Relaxed surfaces of Co2Ni5 (C2/c)

Miller indices refer to the conventional cell with roughly a = 11.0 Å, b = 4.3 Å, c = 6.4 Å, beta = 93.3°. A slab's termination, or an adsorbate's site, needn't be the most stable one. Unless it was free, the lattice is the bulk crystal's, which may come from another functional.

A (201) slab (12 Co and 30 Ni atoms, net moment 44.9 μB), relaxed in r2SCAN:
42
Lattice="4.2962 0 0 -2.1481 8.5735 0 0 0 24.0828" pbc="T T F"
Ni 2.855 3.672 7.04
Ni 0.692 4.881 7.042
Ni -1.439 6.111 7.035
Co 2.843 1.203 7.092
Ni 0.702 2.434 7.051
Co 0.684 7.346 7.072
Ni -1.45 8.556 7.053
Ni 1.423 1.221 9.037
Ni 3.588 2.452 9.023
Ni 1.449 3.673 9.042
Co -0.7 4.895 9.03
Ni 1.447 6.107 9.013
Co -0.706 7.34 9.016
Ni 1.443 8.545 9.024
Ni 2.849 1.231 11.043
Ni 2.841 3.673 11.04
Co 0.694 4.891 11.032
Ni -1.451 6.106 11.022
Ni 0.702 7.339 11.042
Ni -1.442 8.566 11.042
Co 0.689 2.448 11.052
Ni 1.455 1.221 13.043
Co 3.607 2.446 13.031
Ni 1.447 3.662 13.04
Ni -0.706 4.901 13.041
Ni 1.446 6.128 13.041
Co 3.602 0.002 13.051
Ni -0.697 7.361 13.061
Ni 2.848 1.221 15.041
Ni 2.873 3.672 15.046
Ni 0.708 2.442 15.06
Ni 0.705 4.921 15.059
Co -1.442 6.126 15.066
Ni 0.701 7.359 15.07
Co -1.448 8.572 15.053
Ni 3.604 0.013 17.041
Ni 1.441 1.221 17.042
Ni 3.594 2.46 17.032
Co 1.453 3.691 16.991
Ni -0.698 4.911 17.03
Co 1.464 6.121 17.011
Ni -0.709 7.356 17.048

A (31-2) slab (20 Co and 50 Ni atoms, net moment 75.4 μB), relaxed in r2SCAN:
70
Lattice="8.4067 0 0 -1.6637 8.2735 0 0 0 23.248" pbc="T T F"
Co 3.421 0.86 7.137
Ni 7.98 2.024 7.118
Ni 4.136 3.246 7.113
Co 0.28 4.406 7.141
Ni 4.88 5.616 7.122
Ni 1.006 6.76 7.101
Ni 5.573 7.959 7.129
Ni 1.125 0.263 7.686
Co 5.694 1.475 7.713
Ni 1.856 2.64 7.69
Ni 6.414 3.816 7.666
Ni 2.581 5.003 7.688
Co 7.145 6.179 7.717
Ni 3.293 7.363 7.69
Ni 7.627 0.864 9.177
Ni 3.78 2.077 9.16
Ni -0.063 3.218 9.166
Co 4.527 4.43 9.156
Ni 0.665 5.619 9.152
Ni 5.23 6.781 9.199
Co 1.371 7.967 9.157
Ni 5.329 0.274 9.824
Co 1.507 1.448 9.822
Ni 6.051 2.646 9.83
Ni 2.231 3.823 9.838
Co 6.776 4.992 9.816
Ni -0.897 7.361 9.836
Ni 2.944 6.188 9.853
Ni 3.418 0.898 11.268
Ni -0.405 2.068 11.294
Co 4.148 3.272 11.279
Ni 0.305 4.436 11.277
Ni 4.879 5.619 11.3
Ni 1.038 6.797 11.283
Co 5.61 7.987 11.294
Ni 1.864 2.655 11.948
Co 1.133 0.286 11.954
Ni 5.705 1.476 11.965
Ni 6.438 3.838 11.971
Co 2.595 5.002 11.969
Ni 7.148 6.206 11.954
Ni 3.325 7.375 11.98
Ni 7.64 0.912 13.412
Ni 3.799 2.086 13.395
Co -0.033 3.282 13.432
Ni 4.512 4.451 13.41
Ni 0.692 5.627 13.418
Co 5.236 6.826 13.426
Ni 1.414 7.999 13.424
Ni 1.513 1.493 14.049
Co 5.372 0.306 14.091
Ni 6.078 2.654 14.096
Co 2.216 3.843 14.092
Ni 6.806 5.055 14.082
Ni 2.963 6.197 14.088
Ni -0.884 7.41 14.071
Co -0.402 2.095 15.531
Co 1.049 6.799 15.535
Ni 3.45 0.91 15.558
Ni 4.163 3.271 15.56
Ni 0.329 4.458 15.582
Ni 4.887 5.633 15.557
Ni 5.618 8.011 15.562
Ni 1.17 0.315 16.119
Ni 5.737 1.513 16.147
Ni 1.863 2.658 16.126
Co 6.463 3.868 16.107
Ni 2.607 5.027 16.135
Ni -1.237 6.249 16.13
Co 3.322 7.413 16.111

A (010) slab (20 Co and 50 Ni atoms, net moment 75.5 μB), relaxed in r2SCAN:
70
Lattice="6.3318 0 0 0.588 10.8819 0 0 0 23.3767" pbc="T T F"
Co 2.559 0.802 7.123
Ni 4.464 2.346 7.134
Ni 6.322 3.893 7.122
Ni 1.877 5.441 7.103
Ni 3.764 6.989 7.122
Ni 5.622 8.536 7.134
Co 1.195 10.08 7.123
Ni 4.749 0 7.742
Ni 0.329 1.537 7.739
Ni 2.223 3.117 7.74
Co 4.096 4.674 7.739
Co 5.989 6.208 7.739
Ni 1.531 7.765 7.74
Ni 3.425 9.345 7.739
Ni 1.583 0 9.193
Ni 3.481 1.552 9.193
Ni 5.387 3.109 9.182
Co 0.942 4.672 9.172
Co 2.812 6.21 9.172
Ni 4.698 7.773 9.182
Ni 6.604 9.33 9.193
Co 5.7 0.765 9.901
Ni 1.259 2.338 9.905
Ni 3.158 3.907 9.913
Ni 5.043 5.441 9.916
Ni 0.596 6.975 9.913
Ni 2.495 8.544 9.905
Co 4.385 10.117 9.901
Co 2.532 0.769 11.31
Ni 4.424 2.337 11.322
Ni 6.319 3.9 11.328
Ni 1.877 5.441 11.326
Ni 3.766 6.982 11.328
Ni 5.662 8.545 11.322
Co 1.222 10.113 11.31
Ni 0.306 1.541 12.049
Ni 3.448 9.341 12.049
Ni 4.749 0 12.05
Ni 2.202 3.104 12.055
Co 4.094 4.672 12.067
Co 5.992 6.21 12.067
Ni 1.552 7.778 12.055
Ni 1.583 0 13.461
Ni 3.468 1.534 13.464
Ni 5.367 3.103 13.471
Co 0.926 4.676 13.476
Co 2.828 6.206 13.476
Ni 4.719 7.779 13.471
Ni 6.618 9.348 13.464
Co 5.684 0.769 14.205
Ni 1.239 2.332 14.195
Ni 3.144 3.889 14.184
Ni 5.043 5.441 14.184
Ni 0.609 6.993 14.184
Ni 2.515 8.55 14.195
Co 4.402 10.112 14.205
Co 2.53 0.767 15.638
Ni 4.403 2.324 15.636
Ni 6.297 3.904 15.637
Ni 1.877 5.441 15.634
Ni 3.788 6.978 15.637
Ni 5.683 8.558 15.636
Co 1.224 10.115 15.638
Ni 2.162 3.095 16.243
Ni 1.592 7.787 16.243
Ni 4.749 0 16.274
Ni 0.304 1.548 16.255
Co 4.067 4.639 16.254
Co 6.019 6.243 16.254
Ni 3.45 9.334 16.255

A (110) slab (12 Co and 30 Ni atoms, net moment 45.2 μB), relaxed in r2SCAN:
42
Lattice="5.857 0 0 -0.3178 6.3238 0 0 0 25.8363" pbc="T T F"
Ni 4.772 3.425 7.198
Ni 3.899 1.164 7.496
Ni 0.434 1.604 7.636
Co 5.071 5.705 8.008
Ni 1.632 6.119 8.202
Co 0.799 3.865 8.522
Ni 3.183 4.309 8.724
Ni 2.321 2.057 9.089
Co 4.743 2.457 9.299
Ni 3.861 0.195 9.712
Co 0.439 0.663 9.853
Ni 5.086 4.712 10.261
Ni 1.65 5.161 10.454
Ni 0.752 2.908 10.829
Ni 3.205 3.345 11.011
Ni 2.303 1.085 11.396
Ni 4.733 1.525 11.576
Co 3.534 5.59 11.989
Ni 0.077 6.032 12.146
Co 5.058 3.765 12.552
Ni 1.635 4.211 12.719
Ni 0.753 1.955 13.117
Co 3.187 2.4 13.284
Ni 2.311 0.133 13.69
Co 4.711 0.576 13.847
Ni 3.512 4.641 14.261
Ni 0.085 5.08 14.44
Ni 5.04 2.821 14.825
Ni 1.636 3.257 15.007
Ni 0.737 1.004 15.382
Ni 3.159 1.454 15.576
Co 1.949 5.503 15.984
Ni 4.384 5.97 16.124
Co 3.502 3.709 16.537
Ni 0.066 4.108 16.747
Ni 5.062 1.857 17.112
Co 1.589 2.3 17.314
Ni 0.756 0.047 17.634
Co 3.174 0.46 17.828
Ni 1.954 4.561 18.2
Ni 4.346 5.002 18.34
Ni 3.473 2.74 18.638

A (311) slab (20 Co and 50 Ni atoms, net moment 75.9 μB), relaxed in r2SCAN:
70
Lattice="7.6517 0 0 -3.3749 7.7349 0 0 0 27.1672" pbc="T T F"
Ni 0.465 6.917 7.191
Co -1.064 5.102 7.546
Co 5.002 3.223 7.874
Ni 3.432 1.364 8.144
Ni 2.728 6.825 8.108
Ni 1.183 4.971 8.378
Ni -1.551 7.259 8.458
Ni -0.419 3.144 8.753
Ni 4.555 5.402 8.785
Ni 5.686 1.281 9.053
Ni 2.998 3.568 9.126
Co 0.743 7.159 9.441
Ni 1.438 1.745 9.476
Co -0.821 5.326 9.814
Co 4.163 7.658 9.832
Ni 5.258 3.479 10.186
Co 2.59 5.764 10.218
Ni 3.69 1.63 10.519
Ni 1.033 3.909 10.585
Ni -0.552 2.053 10.942
Ni -1.249 7.53 10.859
Ni 4.832 5.702 11.212
Ni 5.531 0.221 11.298
Ni 3.267 3.82 11.584
Ni 0.598 6.118 11.658
Co 1.706 1.957 11.934
Ni -0.979 4.252 12.018
Co 0.136 0.118 12.275
Co 5.105 2.403 12.39
Co 3.535 0.569 12.725
Ni 2.838 6.006 12.656
Ni 1.274 4.141 13.023
Ni -1.397 6.447 13.082
Ni -0.287 2.303 13.361
Ni 4.683 4.586 13.456
Ni 5.796 0.467 13.711
Ni 3.114 2.751 13.806
Ni 1.554 0.913 14.144
Ni 0.85 6.342 14.086
Co -0.707 4.485 14.442
Ni 4.266 6.782 14.511
Co 5.375 2.651 14.777
Co 2.692 4.936 14.892
Ni 3.806 0.802 15.149
Co 1.121 3.097 15.233
Ni -1.145 6.67 15.509
Ni -0.44 1.233 15.583
Ni 4.948 4.833 15.869
Ni 2.272 7.086 15.955
Ni 3.379 3.001 16.225
Ni 0.702 5.258 16.308
Ni 1.795 1.145 16.582
Ni -0.862 3.424 16.648
Co 4.514 7.025 16.95
Ni 5.221 1.574 16.982
Co 2.941 5.13 17.335
Co 0.274 7.463 17.354
Ni 1.389 3.309 17.691
Co -1.291 5.63 17.726
Ni -0.171 1.485 18.041
Ni 4.793 3.773 18.114
Ni 3.247 1.909 18.414
Ni 2.549 7.386 18.382
Ni 1.003 5.529 18.709
Ni 1.645 0.083 18.789
Ni -0.605 3.69 19.023
Ni 4.376 5.963 19.059
Co 5.477 1.83 19.293
Co 0.516 7.686 19.622
Ni -1.012 5.872 19.976

A (111) slab (16 Co and 40 Ni atoms, net moment 60.8 μB), relaxed in r2SCAN with the first 20 atoms held:
56
Lattice="5.857 0 0 1.2578 7.5476 0 0 0 27.3018" pbc="T T F"
Co 6.685 7.481 11.329
Ni 1.977 0.238 11.69
Ni 3.888 1.783 11.792
Ni 0.454 2.08 12.165
Ni 2.331 3.632 12.273
Ni 4.783 3.915 12.652
Ni 6.661 5.467 12.759
Ni 3.227 5.765 13.133
Ni 5.138 7.309 13.234
Co 0.43 0.067 13.596
Ni 2.328 1.617 13.706
Co 4.761 1.912 14.081
Co 0.778 3.452 14.191
Ni 3.211 3.748 14.566
Co 5.11 5.298 14.677
Ni 1.659 5.603 15.038
Ni 3.57 7.147 15.14
Ni 5.993 7.445 15.513
Ni 0.756 1.449 15.621
Ni 3.208 1.732 16
Ni 5.516 6.016 7.125
Co 2.041 6.34 7.454
Co 2.708 0.27 7.595
Ni 5.105 0.573 7.911
Co 1.149 2.094 8.025
Ni 3.558 2.402 8.363
Ni 5.47 3.961 8.455
Ni 2.017 4.254 8.769
Ni 3.892 5.774 8.888
Ni 6.337 6.083 9.306
Ni 1.125 0.115 9.423
Ni 3.556 0.408 9.809
Ni 5.446 1.954 9.881
Co 2.008 2.259 10.238
Ni 3.896 3.805 10.34
Co 6.345 4.098 10.72
Co 2.353 5.629 10.832
Ni 4.781 5.93 11.215
Ni 5.091 3.285 16.102
Ni 1.653 3.589 16.491
Ni 3.565 5.13 16.577
Co 5.977 5.423 16.966
Ni 2.01 6.979 17.074
Co 4.455 7.268 17.438
Co 5.049 1.27 17.536
Ni 1.641 1.577 17.911
Co 3.531 3.137 18.002
Ni 5.956 3.462 18.407
Ni 2.008 4.973 18.545
Ni 4.41 5.276 18.859
Ni 6.325 6.797 18.976
Ni 2.876 7.105 19.283
Ni 3.534 1.071 19.435
Ni 5.914 1.381 19.732
Ni 1.953 2.917 19.825
Co 4.371 3.2 20.138

A (11-2) slab (20 Co and 50 Ni atoms, net moment 75.7 μB), relaxed in r2SCAN with the first 26 atoms held:
70
Lattice="5.857 0 0 2.3879 10.0938 0 0 0 26.4472" pbc="T T F"
Ni 4.675 6.722 10.95
Ni 2.252 6.32 11.209
Ni 3.107 8.602 11.299
Co 6.558 8.212 11.567
Co 5.029 0.388 11.659
Ni 5.01 10.092 11.927
Ni 3.478 2.279 12.017
Ni 1.054 1.878 12.276
Co 1.928 4.169 12.374
Ni 5.352 3.767 12.63
Ni 6.231 6.06 12.743
Ni 3.779 5.655 12.987
Ni 4.659 7.949 13.099
Co 2.226 7.547 13.356
Ni 3.099 9.837 13.453
Ni 6.533 9.436 13.713
Ni 5 1.624 13.803
Co 2.594 1.234 14.071
Co 3.453 3.503 14.162
Ni 1.047 3.113 14.43
Ni 1.902 5.395 14.521
Ni 5.336 4.993 14.78
Co 6.209 7.284 14.877
Ni 3.776 6.882 15.134
Ni 4.656 9.176 15.246
Ni 2.204 8.771 15.49
Ni 3.119 6.205 7.125
Ni 6.577 5.797 7.34
Co 7.479 8.055 7.464
Ni 5.036 7.642 7.67
Ni 5.87 9.913 7.802
Ni 3.477 9.524 7.996
Ni 1.927 1.708 8.133
Co 5.377 1.308 8.344
Ni 6.244 3.612 8.465
Ni 3.834 3.204 8.685
Ni 4.69 5.471 8.8
Co 2.293 5.067 8.995
Co 3.134 7.363 9.168
Ni 6.569 6.978 9.413
Ni 7.444 9.276 9.526
Ni 5.015 8.868 9.786
Co 3.509 1.088 9.852
Ni 1.078 0.652 10.114
Ni 1.947 2.968 10.218
Ni 5.359 2.545 10.472
Ni 6.237 4.842 10.595
Co 3.788 4.427 10.839
Ni 0.697 0.96 15.618
Co 4.111 0.568 15.871
Ni 4.999 2.861 15.955
Ni 2.562 2.441 16.221
Ni 3.431 4.728 16.327
Co 6.867 4.328 16.582
Co 1.861 6.605 16.672
Ni 5.313 6.199 16.912
Ni 6.194 8.511 17.022
Ni 3.752 8.094 17.272
Co 2.23 0.364 17.447
Ni 8.076 9.995 17.66
Ni 0.664 2.189 17.767
Ni 4.125 1.799 17.987
Ni 4.985 4.072 18.096
Co 2.536 3.664 18.286
Ni 3.418 5.947 18.45
Ni 6.883 5.563 18.654
Ni 1.852 7.823 18.787
Co 5.312 7.41 18.979
Co 6.17 9.714 19.083
Ni 3.805 9.223 19.303

A (310) slab (16 Co and 40 Ni atoms, net moment 60.9 μB), relaxed in r2SCAN with the first 22 atoms held:
56
Lattice="6.3318 0 0 0.294 8.434 0 0 0 24.8152" pbc="T T F"
Ni 1.877 4.04 10.289
Ni 3.154 1.982 10.567
Ni 5.371 0.905 10.693
Ni 0.6 7.251 10.985
Co 2.825 6.177 11.086
Co 4.094 4.126 11.369
Ni 6.32 3.052 11.47
Ni 1.255 0.964 11.763
Ni 3.765 8.321 11.889
Ni 5.043 6.263 12.166
Co 0.929 5.183 12.262
Ni 2.205 3.108 12.553
Ni 4.421 2.043 12.674
Co 5.991 8.402 12.965
Ni 1.877 7.322 13.061
Ni 3.154 5.264 13.338
Ni 5.371 4.187 13.464
Ni 0.306 2.1 13.757
Co 2.531 1.025 13.857
Co 4.094 7.409 14.141
Ni 6.32 6.334 14.242
Ni 1.255 4.247 14.534
Ni 4.736 3.918 7.246
Ni 2.563 4.94 7.16
Co 6.047 1.874 7.517
Ni 1.894 0.733 7.611
Ni 3.453 7.126 7.89
Ni 5.654 6.054 7.983
Ni 0.615 4.006 8.189
Co 2.82 2.825 8.266
Co 4.119 0.828 8.546
Ni 6.586 8.211 8.688
Ni 1.534 6.162 8.94
Ni 3.752 5.064 9.146
Ni 5.041 2.977 9.397
Co 0.943 1.921 9.493
Ni 2.487 8.261 9.787
Ni 4.722 7.212 9.913
Co 5.997 5.119 10.194
Ni 3.461 3.171 14.655
Ni 4.735 1.087 14.941
Co 0.646 0.036 15.033
Ni 2.206 6.392 15.311
Ni 4.427 5.324 15.424
Co 5.678 3.22 15.72
Ni 1.608 2.164 15.867
Ni 2.875 0.133 16.162
Ni 5.342 7.452 16.273
Ni 0.322 5.39 16.523
Co 2.526 4.302 16.657
Co 3.841 2.292 16.905
Ni 6.065 1.135 16.961
Ni 1.259 7.496 17.184
Ni 3.438 6.447 17.311
Ni 4.72 4.426 17.604
Co 0.557 3.307 17.665

A (111) slab (16 Co and 40 Ni atoms, net moment 60.6 μB), relaxed in r2SCAN:
56
Lattice="5.857 0 0 1.2578 7.5476 0 0 0 27.3018" pbc="T T F"
Co 2.692 0.325 7.143
Ni 5.128 0.61 7.474
Co 1.147 2.134 7.608
Ni 3.553 2.405 7.896
Ni 5.47 3.961 8.032
Ni 2.019 4.283 8.323
Ni 3.921 5.803 8.441
Ni 6.334 6.107 8.767
Ni 1.125 0.071 8.89
Ni 3.558 0.379 9.33
Ni 5.455 1.928 9.418
Co 2.019 2.259 9.772
Ni 3.894 3.8 9.87
Co 6.344 4.1 10.229
Co 2.347 5.64 10.321
Ni 4.791 5.923 10.721
Co 6.694 7.47 10.843
Ni 1.969 0.239 11.211
Ni 3.883 1.775 11.315
Ni 0.45 2.081 11.684
Ni 2.334 3.635 11.788
Ni 4.783 3.915 12.163
Ni 6.661 5.466 12.265
Ni 3.229 5.766 12.637
Ni 5.14 7.31 12.752
Co 0.428 0.068 13.115
Ni 2.328 1.615 13.228
Co 4.761 1.911 13.6
Co 0.778 3.453 13.702
Ni 3.211 3.75 14.074
Co 5.111 5.297 14.187
Ni 1.657 5.603 14.55
Ni 3.568 7.146 14.665
Ni 5.993 7.446 15.036
Ni 0.756 1.449 15.139
Ni 3.205 1.73 15.514
Ni 5.089 3.284 15.618
Ni 1.657 3.59 15.987
Ni 3.57 5.126 16.091
Co 5.96 5.442 16.459
Ni 2.006 6.989 16.581
Co 4.45 7.272 16.981
Co 5.052 1.265 17.073
Ni 1.646 1.565 17.432
Co 3.52 3.106 17.529
Ni 5.941 3.436 17.884
Ni 1.981 4.986 17.971
Ni 4.414 5.294 18.412
Ni 6.32 6.806 18.535
Ni 2.876 7.109 18.861
Ni 3.52 1.082 18.979
Ni 5.926 1.404 19.27
Ni 1.986 2.959 19.406
Co 4.392 3.231 19.694
Ni 6.268 4.755 19.828
Co 2.847 5.04 20.159

A (11-2) slab (20 Co and 50 Ni atoms, net moment 75.6 μB), relaxed in r2SCAN with the first 26 atoms held:
70
Lattice="5.857 0 0 2.3879 10.0938 0 0 0 26.2695" pbc="T T F"
Co 3.802 4.431 10.943
Ni 4.675 6.722 11.04
Ni 2.252 6.32 11.299
Ni 3.107 8.602 11.39
Co 5.029 0.388 11.749
Co 6.558 8.212 11.658
Ni 5.01 10.092 12.017
Ni 3.478 2.279 12.107
Ni 1.054 1.878 12.367
Co 1.928 4.169 12.464
Ni 5.352 3.767 12.721
Ni 6.231 6.06 12.833
Ni 3.779 5.655 13.077
Ni 4.659 7.949 13.189
Co 2.226 7.547 13.446
Ni 3.099 9.837 13.544
Ni 6.533 9.436 13.803
Ni 5 1.624 13.893
Co 2.594 1.234 14.161
Co 3.453 3.503 14.252
Ni 1.047 3.113 14.521
Ni 1.902 5.395 14.611
Ni 5.336 4.993 14.87
Co 6.209 7.284 14.968
Ni 3.776 6.882 15.224
Ni 4.656 9.176 15.337
Ni 2.261 3.92 7.16
Ni 3.117 6.192 7.188
Ni 6.592 5.791 7.414
Co 7.481 8.057 7.549
Ni 5.027 7.632 7.761
Ni 5.872 9.908 7.884
Ni 3.486 9.533 8.08
Ni 1.952 1.713 8.174
Co 5.38 1.301 8.439
Ni 6.233 3.6 8.517
Ni 3.836 3.19 8.76
Ni 4.696 5.476 8.883
Co 2.302 5.115 9.154
Co 3.147 7.377 9.256
Ni 6.577 6.991 9.516
Ni 7.451 9.282 9.613
Co 3.497 1.085 9.945
Ni 5.017 8.868 9.867
Ni 1.073 0.66 10.206
Ni 1.946 2.961 10.305
Ni 5.363 2.547 10.563
Ni 6.234 4.837 10.686
Ni 2.215 8.769 15.575
Ni 0.699 0.961 15.712
Co 4.122 0.564 15.97
Ni 4.996 2.86 16.041
Ni 2.567 2.428 16.31
Ni 3.426 4.722 16.407
Co 6.865 4.329 16.668
Co 1.872 6.609 16.755
Ni 5.317 6.205 17.01
Ni 6.185 8.499 17.094
Ni 3.762 8.119 17.397
Co 2.24 0.331 17.541
Ni 0.664 2.19 17.842
Ni 8.088 9.996 17.75
Ni 4.125 1.799 18.089
Ni 4.984 4.072 18.181
Co 2.536 3.656 18.37
Ni 3.413 5.954 18.519
Ni 6.896 5.543 18.743
Ni 7.691 7.814 18.84
Co 5.303 7.42 19.064
Co 6.169 9.712 19.107

A (11-1) slab (16 Co and 40 Ni atoms, net moment 60.7 μB), relaxed in r2SCAN with the first 22 atoms held:
56
Lattice="5.857 0 0 -1.8935 7.4137 0 0 0 27.5483" pbc="T T F"
Ni 1.632 6.026 11.299
Ni -0.82 5.562 11.392
Co 4.711 3.14 11.771
Ni 2.305 2.682 11.892
Ni 1.953 0.269 12.272
Co 3.484 7.218 12.378
Ni 3.16 4.799 12.747
Ni 0.736 4.334 12.856
Ni 0.394 1.928 13.243
Ni 3.827 1.462 13.352
Co 1.61 6.457 13.721
Ni -0.823 5.992 13.827
Ni 4.683 3.579 14.207
Co 2.276 3.122 14.328
Ni 1.95 0.699 14.707
Ni 5.355 0.236 14.8
Co 3.135 5.227 15.18
Ni 0.729 4.769 15.3
Ni 0.377 2.357 15.68
Co 3.802 1.891 15.786
Ni 1.584 6.886 16.156
Ni -0.839 6.421 16.264
Ni 2.339 1.83 7.221
Ni 0.087 6.854 7.496
Co 3.588 6.347 7.613
Ni 3.157 3.992 7.94
Ni 0.776 3.494 8.048
Co 0.424 1.103 8.373
Ni 3.913 0.58 8.469
Co -0.782 5.088 8.939
Ni 1.614 5.626 8.855
Ni 4.717 2.712 9.303
Ni 2.33 2.262 9.48
Ni 0.072 7.259 9.826
Ni 3.516 6.798 9.953
Co 3.19 4.382 10.313
Ni 0.746 3.907 10.421
Ni 0.401 1.499 10.805
Co 3.86 1.039 10.917
Ni 4.679 4.01 16.637
Ni 2.263 3.544 16.757
Co 1.953 1.133 17.14
Ni 5.35 0.652 17.228
Ni 3.114 5.664 17.614
Co 0.709 5.2 17.747
Ni 0.356 2.766 18.081
Ni 3.802 2.309 18.265
Co 1.54 7.326 18.631
Ni -0.847 6.84 18.71
Ni 4.61 4.46 19.077
Co 2.225 3.954 19.197
Ni 1.882 1.566 19.515
Ni 5.351 1.038 19.606
Ni 3.069 6.078 19.965
Ni 0.672 5.603 20.087
Co 0.286 3.243 20.351

A (31-1) slab (16 Co and 40 Ni atoms, net moment 61.3 μB), relaxed in r2SCAN with the first 22 atoms held:
56
Lattice="7.6517 0 0 -3.7902 7.5038 0 0 0 24.0352" pbc="T T F"
Ni 3.478 4.272 10.036
Ni 3.22 6.701 10.314
Ni -2.185 5.699 10.391
Ni 1.346 0.625 10.668
Ni -0.193 7.121 10.756
Co 3.326 2.039 11.039
Ni 5.592 1.051 11.117
Ni 5.317 3.455 11.413
Co -0.071 2.475 11.498
Co -0.344 4.87 11.785
Ni 1.919 3.889 11.87
Co 3.911 5.306 12.243
Ni 1.644 6.294 12.166
Ni 7.429 0.224 12.527
Ni -1.762 6.72 12.614
Ni 1.77 1.646 12.892
Ni 4.017 0.643 12.968
Ni 3.759 3.073 13.246
Ni 6.009 2.065 13.334
Co -1.914 4.487 13.617
Ni 0.352 3.499 13.695
Ni 0.078 5.904 13.991
Ni 4.543 1.489 7.118
Co 6.732 0.405 7.206
Ni -1.141 2.828 7.446
Ni 1.07 1.864 7.51
Ni 3.042 3.281 7.845
Ni 0.828 4.248 7.803
Ni 2.814 5.694 8.105
Ni 5.03 4.685 8.193
Co -2.825 7.093 8.475
Ni -0.62 6.103 8.562
Ni 2.911 1.009 8.801
Co 5.122 0.005 8.886
Co 4.887 2.439 9.217
Ni -0.491 1.452 9.297
Ni -0.755 3.886 9.587
Co 1.505 2.849 9.663
Ni 1.233 5.3 9.951
Co 2.338 4.911 14.095
Ni 4.33 6.306 14.441
Co 2.071 7.317 14.369
Ni 0.19 1.244 14.724
Co 2.46 0.24 14.818
Ni 2.229 2.702 15.129
Ni 4.45 1.678 15.2
Ni 4.19 4.089 15.479
Ni -1.237 3.1 15.558
Ni -1.464 5.491 15.817
Ni 0.749 4.523 15.905
Ni 2.74 5.94 16.227
Co 0.504 6.928 16.165
Ni 6.3 0.834 16.517
Co -2.899 7.352 16.561
Co 0.653 2.259 16.809
Ni 2.855 1.237 16.919

A (310) slab (16 Co and 40 Ni atoms, net moment 60.9 μB), relaxed in r2SCAN:
56
Lattice="6.3318 0 0 0.294 8.434 0 0 0 24.9856" pbc="T T F"
Ni 4.762 7.184 7.145
Co 6.05 5.139 7.423
Ni 1.897 4.052 7.499
Ni 3.185 1.989 7.773
Ni 5.357 0.884 7.899
Ni 0.622 7.281 8.107
Co 2.83 6.145 8.151
Co 4.111 4.12 8.435
Ni 6.302 3.036 8.56
Ni 1.263 0.99 8.834
Ni 3.72 8.331 8.953
Ni 5.044 6.279 9.275
Co 0.949 5.193 9.39
Ni 2.186 3.105 9.668
Ni 4.412 2.053 9.788
Co 6 8.402 10.083
Ni 1.884 7.332 10.163
Ni 3.165 5.263 10.434
Ni 5.382 4.187 10.567
Ni 0.302 2.1 10.863
Co 2.527 1.021 10.965
Co 4.093 7.413 11.241
Ni 6.316 6.335 11.36
Ni 1.261 4.248 11.642
Ni 3.471 3.175 11.766
Ni 4.742 1.114 12.044
Co 0.632 0.034 12.145
Ni 2.208 6.39 12.432
Ni 4.418 5.326 12.553
Co 5.7 3.248 12.84
Ni 1.59 2.168 12.942
Ni 2.86 0.107 13.22
Ni 5.365 7.468 13.344
Ni 0.309 5.382 13.625
Co 2.533 4.303 13.744
Co 3.805 2.262 14.021
Ni 6.029 1.182 14.122
Ni 1.244 7.529 14.419
Ni 3.46 6.453 14.551
Ni 4.741 4.385 14.823
Co 0.626 3.314 14.903
Ni 1.92 1.23 15.198
Ni 4.145 0.178 15.318
Co 5.677 6.524 15.595
Ni 1.582 5.437 15.711
Ni 2.906 3.386 16.032
Ni 5.068 2.292 16.152
Ni 0.03 0.246 16.426
Co 2.515 7.597 16.551
Co 3.796 5.572 16.835
Ni 6.004 4.436 16.879
Ni 0.974 2.399 17.086
Ni 3.147 1.293 17.212
Ni 4.728 7.665 17.487
Co 0.576 6.577 17.562
Ni 1.864 4.532 17.841

A (11-2) slab (20 Co and 50 Ni atoms, net moment 75.8 μB), relaxed in r2SCAN:
70
Lattice="5.857 0 0 2.3879 10.0938 0 0 0 26.4464" pbc="T T F"
Co 0.397 1.27 7.143
Ni 3.849 0.814 7.376
Ni 4.68 3.064 7.438
Ni 2.312 2.659 7.667
Co 3.184 4.941 7.828
Ni 6.595 4.527 8.004
Ni 7.436 6.798 8.145
Ni 5.055 6.419 8.345
Ni 5.905 8.699 8.43
Co 3.481 8.273 8.69
Ni 1.95 0.474 8.775
Ni 5.407 0.054 9.022
Ni 6.259 2.398 9.196
Co 3.854 1.988 9.419
Co 4.705 4.275 9.523
Ni 2.303 3.881 9.795
Ni 3.161 6.171 9.884
Ni 6.588 5.737 10.12
Co 7.456 8.053 10.21
Ni 5.035 7.635 10.462
Ni 5.914 9.928 10.578
Ni 3.461 9.518 10.827
Ni 1.954 1.721 10.952
Co 5.37 1.307 11.211
Ni 6.249 3.609 11.311
Ni 3.829 3.21 11.578
Ni 4.686 5.496 11.676
Co 2.272 5.101 11.932
Co 3.132 7.37 12.019
Ni 6.585 6.976 12.279
Ni 7.442 9.252 12.374
Ni 5.017 8.847 12.616
Co 3.5 1.047 12.719
Ni 1.073 0.648 12.979
Ni 1.952 2.949 13.106
Ni 5.353 2.536 13.341
Ni 6.232 4.836 13.467
Co 3.805 4.437 13.728
Ni 4.676 6.73 13.83
Ni 2.251 6.326 14.072
Ni 3.107 8.602 14.168
Co 6.561 8.208 14.427
Co 5.033 0.383 14.514
Ni 5.007 10.082 14.77
Ni 3.476 2.274 14.868
Ni 1.056 1.875 15.135
Co 1.935 4.177 15.235
Ni 5.351 3.763 15.495
Ni 6.232 6.06 15.62
Ni 3.779 5.65 15.869
Ni 4.658 7.943 15.984
Co 2.237 7.525 16.236
Ni 3.105 9.841 16.327
Ni 6.532 9.407 16.563
Ni 5.002 1.603 16.652
Co 2.6 1.209 16.923
Co 3.451 3.496 17.027
Ni 1.046 3.086 17.251
Ni 1.898 5.43 17.424
Ni 5.355 5.01 17.671
Co 6.212 7.305 17.756
Ni 3.788 6.879 18.017
Ni 4.638 9.159 18.101
Ni 2.257 8.779 18.301
Ni 0.71 0.957 18.443
Co 4.121 0.543 18.618
Ni 4.993 2.825 18.78
Ni 2.625 2.42 19.008
Ni 3.456 4.67 19.07
Co 1.051 4.215 19.304
